Relaxed structures from a DFT study of the reaction GeCl4(g) → GeCl3* + Cl* (dissociative adsorption) at two bonded surface atoms (bare Ge and bare Ge) on otherwise H-covered Ge(110)

They can include metastable forms and reference structures, such as a clean host or a free molecule. Learned potentials proposed many of the starting structures, and made any amorphous part.

A slab (Cl4Ge61H22), relaxed in r2SCAN+rVV10 with the first 24 atoms held:
87
Lattice="12.0007 0 0 0 11.3144 0 0 0 27.5" pbc="T T F"
H 0 0.889 6
H 4 0.889 6
H 8.001 0.889 6
H 2 3.354 6
H 6 3.354 6
H 10.001 3.354 6
H 0 6.546 6
H 4 6.546 6
H 8.001 6.546 6
H 2 9.011 6
H 6 9.011 6
H 10.001 9.011 6
Ge 0 0 7.257
Ge 4 0 7.257
Ge 8.001 0 7.257
Ge 2 4.243 7.257
Ge 6 4.243 7.257
Ge 10.001 4.243 7.257
Ge 0 5.657 7.257
Ge 4 5.657 7.257
Ge 8.001 5.657 7.257
Ge 2 9.9 7.257
Ge 6 9.9 7.257
Ge 10.001 9.9 7.257
Ge 3.996 1.413 9.237
Ge 7.999 1.409 9.238
Ge 11.999 1.415 9.239
Ge 1.998 2.827 9.243
Ge 5.998 2.821 9.227
Ge 9.998 2.825 9.237
Ge 0.001 7.067 9.236
Ge 4.001 7.083 9.23
Ge 8.005 7.075 9.238
Ge 1.994 8.486 9.236
Ge 6.004 8.486 9.236
Ge 10.01 8.488 9.24
Ge 0.009 0.025 11.248
Ge 1.997 4.233 11.249
Ge 6.002 4.236 11.215
Ge 10.005 4.237 11.229
Ge 3.993 5.645 11.21
Ge 0.002 5.656 11.226
Ge 8.004 5.652 11.223
Ge 1.989 9.897 11.23
Ge 5.986 9.89 11.235
Ge 10.011 9.898 11.241
Ge 3.987 11.31 11.226
Ge 8.001 11.295 11.222
Ge 3.992 1.408 13.218
Ge 8.033 1.396 13.205
Ge 6.016 2.778 13.171
Ge 10.007 2.838 13.232
Ge 11.99 7.033 13.238
Ge 3.968 7.075 13.232
Ge 7.994 7.065 13.216
Ge 1.964 8.481 13.221
Ge 5.996 8.468 13.232
Ge 10.006 8.471 13.229
Ge 0.034 1.456 13.251
Ge 2.055 2.91 13.315
Ge 3.77 5.268 14.863
Ge 5.956 4.227 15.134
Ge 9.983 4.277 15.196
Ge 0.05 5.579 15.193
Ge 7.954 5.628 15.177
Ge 1.999 9.912 15.195
Ge 6.008 9.921 15.187
Ge 10.011 9.914 15.193
Ge 0.007 11.31 15.204
Ge 4.002 11.294 15.193
Ge 8.012 11.298 15.185
Ge 1.887 3.944 15.657
H 4.004 0.876 16.447
H 8.001 0.884 16.435
H 5.925 3.313 16.373
H 9.953 3.358 16.435
H 7.907 6.512 16.438
H 11.92 6.543 16.395
H 1.999 9.001 16.44
H 6.034 9.031 16.445
H -0.001 0.863 16.476
H 10.013 9.03 16.455
Cl 4.539 6.918 17.653
Cl 4.185 3.726 18.969
Cl 1.508 5.931 18.978
Ge 3.602 5.744 19.168
Cl 4.221 6.48 21.051

A slab (Cl4Ge61H22), relaxed in r2SCAN+rVV10 with the first 24 atoms held:
87
Lattice="12.0007 0 0 0 11.3144 0 0 0 27.5" pbc="T T F"
H 0 0.889 6
H 4 0.889 6
H 8.001 0.889 6
H 2 3.354 6
H 6 3.354 6
H 10.001 3.354 6
H 0 6.546 6
H 4 6.546 6
H 8.001 6.546 6
H 2 9.011 6
H 6 9.011 6
H 10.001 9.011 6
Ge 0 0 7.257
Ge 4 0 7.257
Ge 8.001 0 7.257
Ge 2 4.243 7.257
Ge 6 4.243 7.257
Ge 10.001 4.243 7.257
Ge 0 5.657 7.257
Ge 4 5.657 7.257
Ge 8.001 5.657 7.257
Ge 2 9.9 7.257
Ge 6 9.9 7.257
Ge 10.001 9.9 7.257
Ge 4.006 1.414 9.236
Ge 7.991 1.412 9.24
Ge 11.998 1.414 9.236
Ge 1.999 2.817 9.231
Ge 5.999 2.832 9.235
Ge 9.996 2.825 9.237
Ge 0.002 7.079 9.228
Ge 4.002 7.072 9.244
Ge 8.002 7.075 9.236
Ge 2.005 8.487 9.237
Ge 6.001 8.485 9.239
Ge 10.002 8.49 9.238
Ge 0.013 0.01 11.235
Ge 4.01 0.002 11.23
Ge 7.989 0.001 11.24
Ge 5.998 4.243 11.226
Ge 9.998 4.247 11.223
Ge 2.007 4.254 11.213
Ge -0.001 5.663 11.216
Ge 7.996 5.661 11.226
Ge 2.012 9.904 11.227
Ge 5.991 9.875 11.248
Ge 10 9.919 11.222
Ge 4.004 5.667 11.252
Ge 0.002 1.429 13.233
Ge 4.037 1.418 13.221
Ge 7.995 1.428 13.228
Ge 2.031 2.821 13.233
Ge 10.007 2.835 13.217
Ge 6.012 2.866 13.238
Ge 7.993 7.06 13.228
Ge 11.988 7.121 13.172
Ge 5.968 8.444 13.248
Ge 2.011 8.492 13.22
Ge 9.968 8.5 13.202
Ge 3.949 6.992 13.318
Ge 2.226 4.628 14.867
Ge 0.041 5.672 15.136
Ge 5.949 4.32 15.194
Ge 10.043 4.272 15.178
Ge 8.016 5.624 15.194
Ge 1.999 9.923 15.194
Ge 5.996 9.905 15.201
Ge 9.987 9.911 15.18
Ge 4.005 11.304 15.195
Ge 7.992 11.299 15.19
Ge 11.989 11.289 15.185
Ge 4.112 5.954 15.656
H 4.013 0.901 16.439
H 11.953 0.863 16.442
H 6.078 3.358 16.397
H 10.09 3.389 16.44
H 8.05 6.548 16.429
H 0.077 6.586 16.375
H 1.998 9.028 16.448
H 9.996 9.011 16.431
H 7.993 0.867 16.453
H 6.008 9.035 16.471
Cl 1.474 2.939 17.594
Cl 4.486 3.878 19.003
Cl 1.811 6.094 18.99
Ge 2.39 4.071 19.155
Cl 1.729 3.295 21.009
